Relaxed surfaces of NdFe2Si2 (I4/mmm)

Miller indices refer to the conventional cell with roughly a = 3.9 Å, c = 10.5 Å. A slab's termination, or an adsorbate's site, needn't be the most stable one. Unless it was free, the lattice is the bulk crystal's, which may come from another functional.

A (001) slab (12 Fe, 6 Nd and 12 Si atoms, net moment 30.5 μB), relaxed in r2SCAN:
30
Lattice="5.6022 0 0 0 5.6022 0 0 0 31.3" pbc="T T F"
Nd 0 0 7.956
Si 2.801 0 9.022
Si 0 2.801 9.032
Fe 1.402 1.398 10.4
Fe 4.2 1.398 10.4
Fe 1.402 4.204 10.4
Fe 4.2 4.204 10.4
Si 0 0 11.795
Si 2.801 2.801 11.772
Nd 2.801 0 13.015
Nd 0 2.801 13.014
Si 0 0 14.272
Si 2.801 2.801 14.264
Fe 1.4 1.401 15.65
Fe 4.202 1.401 15.65
Fe 1.4 4.202 15.65
Fe 4.202 4.202 15.65
Si 2.801 0 17.036
Si 0 2.801 17.028
Nd 0 0 18.286
Nd 2.801 2.801 18.285
Si 2.801 0 19.528
Si 0 2.801 19.505
Fe 1.402 1.403 20.9
Fe 4.2 1.403 20.9
Fe 1.402 4.199 20.9
Fe 4.2 4.199 20.9
Si 0 0 22.268
Si 2.801 2.801 22.278
Nd 0 2.801 23.344

A (001) slab (6 Fe, 3 Nd and 6 Si atoms, net moment 14.5 μB), relaxed in r2SCAN with the first 5 atoms held:
15
Lattice="3.9613 0 0 0 3.9613 0 0 0 30.06" pbc="T T F"
Si 1.981 1.981 13.02
Fe 1.981 0 14.41
Fe 0 1.981 14.41
Si 0 0 15.8
Nd 1.981 1.981 17.04
Si 0 0 8.06
Fe 1.981 0 9.207
Fe 0 1.981 9.207
Si 1.981 1.981 10.514
Nd 0 0 11.795
Si 0 0 18.28
Fe 1.981 0 19.688
Fe 0 1.981 19.688
Si 1.981 1.981 21.119
Nd 0 0 22.143

A (103) slab (10 Fe, 5 Nd and 10 Si atoms, net moment 25.2 μB), relaxed in r2SCAN:
25
Lattice="3.9613 0 0 -1.9807 7.9357 0 0 0 27.3356" pbc="T T F"
Fe 1.981 1.509 8.145
Si 0 7.154 8.101
Nd 1.981 4.951 8.341
Si 0 2.652 8.726
Fe 0 0.196 9.14
Fe 0 6.712 10.434
Si 0 4.313 10.589
Nd 1.981 2.013 11.071
Si 1.981 7.634 11.473
Fe 1.981 5.233 11.64
Fe 0 3.769 12.955
Si 0 1.362 13.333
Nd 0 6.973 13.668
Si 1.981 4.648 14.003
Fe 1.981 2.241 14.38
Fe 0 0.777 15.696
Si 1.981 6.312 15.862
Nd 0 3.997 16.264
Si 1.981 1.697 16.746
Fe 0 7.234 16.902
Fe 1.981 5.814 18.196
Si 1.981 3.358 18.61
Nd 0 1.059 18.995
Fe 0 4.501 19.19
Si 0 6.792 19.235

A (105) slab (24 Fe, 12 Nd and 24 Si atoms, net moment 57.9 μB), relaxed in r2SCAN:
60
Lattice="7.9227 0 0 -1.9807 11.2136 0 0 0 26.669" pbc="T T F"
Nd 0.001 0.106 7.889
Si 5.898 2.214 8.15
Si 2.025 2.213 8.153
Fe 1.984 4.461 8.573
Fe 5.939 4.462 8.572
Fe 0 2.983 9.2
Fe 3.962 2.959 9.242
Si 0.002 5.433 9.385
Si 3.958 5.424 9.406
Nd 5.939 7.746 9.622
Nd 1.983 7.769 9.574
Si -0.027 10.028 9.702
Si 3.987 10.032 9.703
Fe 1.996 1.122 10.2
Fe 5.927 1.127 10.198
Fe 1.98 10.684 10.96
Fe 5.941 10.7 11.024
Si 0 1.878 11.305
Si 3.961 1.872 11.336
Nd 1.982 4.224 11.505
Nd 5.942 4.226 11.506
Si 0.006 6.587 11.627
Si 3.955 6.588 11.624
Fe 0.011 8.996 11.896
Fe 3.951 9 11.897
Fe 1.983 7.196 12.875
Fe 5.939 7.177 12.872
Si 1.981 9.606 13.146
Si 5.942 9.581 13.146
Nd 1.976 0.718 13.335
Nd 5.947 0.718 13.334
Si 3.961 3.044 13.523
Si 0 3.069 13.523
Fe 0.003 5.472 13.797
Fe 3.959 5.454 13.794
Fe 1.991 3.65 14.772
Fe 5.931 3.653 14.773
Si 1.987 6.062 15.045
Si 5.936 6.063 15.042
Nd 0.001 8.424 15.163
Nd 3.96 8.426 15.164
Si 1.981 10.777 15.333
Si 5.942 10.772 15.364
Fe 0.001 1.949 15.645
Fe 3.962 1.966 15.709
Fe 1.996 0.309 16.471
Fe 5.926 0.315 16.469
Si 1.955 2.617 16.966
Si 5.969 2.622 16.967
Nd 0.003 4.904 17.047
Nd 3.959 4.881 17.095
Si 1.984 7.225 17.263
Si 5.94 7.217 17.284
Fe 1.981 9.691 17.427
Fe 5.942 9.666 17.469
Fe 0.003 8.188 18.097
Fe 3.958 8.189 18.096
Si 0.044 10.436 18.519
Si 3.917 10.437 18.516
Nd -0.001 1.33 18.78

A (104) slab (20 Fe, 10 Nd and 20 Si atoms, net moment 48.8 μB), relaxed in r2SCAN with the first 15 atoms held:
50
Lattice="3.9613 0 0 0 19.0196 0 0 0 26.6004" pbc="T T F"
Si 1.981 11.455 12.142
Fe 1.981 4.364 12.205
Nd 0 9.119 12.205
Fe 1.981 13.874 12.205
Si 1.981 6.783 12.267
Si 0 0.295 13.238
Fe 0 2.714 13.3
Fe 0 12.224 13.3
Nd 1.981 16.979 13.3
Si 0 14.643 13.363
Si 1.981 8.155 14.333
Fe 1.981 1.064 14.396
Nd 0 5.819 14.396
Fe 1.981 10.574 14.396
Si 1.981 3.483 14.458
Si 1.981 17.909 7.793
Nd 0 15.779 7.924
Fe 1.981 1.15 8.169
Si 0 2.214 8.918
Nd 1.981 4.551 8.888
Si 0 6.793 8.883
Fe 0 18.744 8.966
Fe 0 9.058 9.253
Si 1.981 14.747 9.92
Fe 1.981 7.613 10.03
Si 1.981 10.102 10.011
Nd 0 12.435 10.04
Fe 1.981 17.177 10.07
Si 0 3.604 11.026
Nd 1.981 1.267 11.14
Fe 0 6.006 11.132
Fe 0 15.515 11.099
Si 0 17.93 11.208
Si 0 16.047 15.432
Fe 0 8.925 15.467
Nd 1.981 13.668 15.476
Fe 0 18.457 15.511
Si 0 11.331 15.585
Fe 1.981 16.943 16.391
Si 1.981 0.231 16.648
Nd 0 2.485 16.621
Si 1.981 4.828 16.589
Fe 1.981 7.315 16.568
Fe 0 5.869 17.349
Fe 0 15.147 17.598
Si 0 8.132 17.707
Nd 1.981 10.361 17.726
Si 0 12.696 17.704
Fe 1.981 13.736 18.426
Si 1.981 16.013 18.451
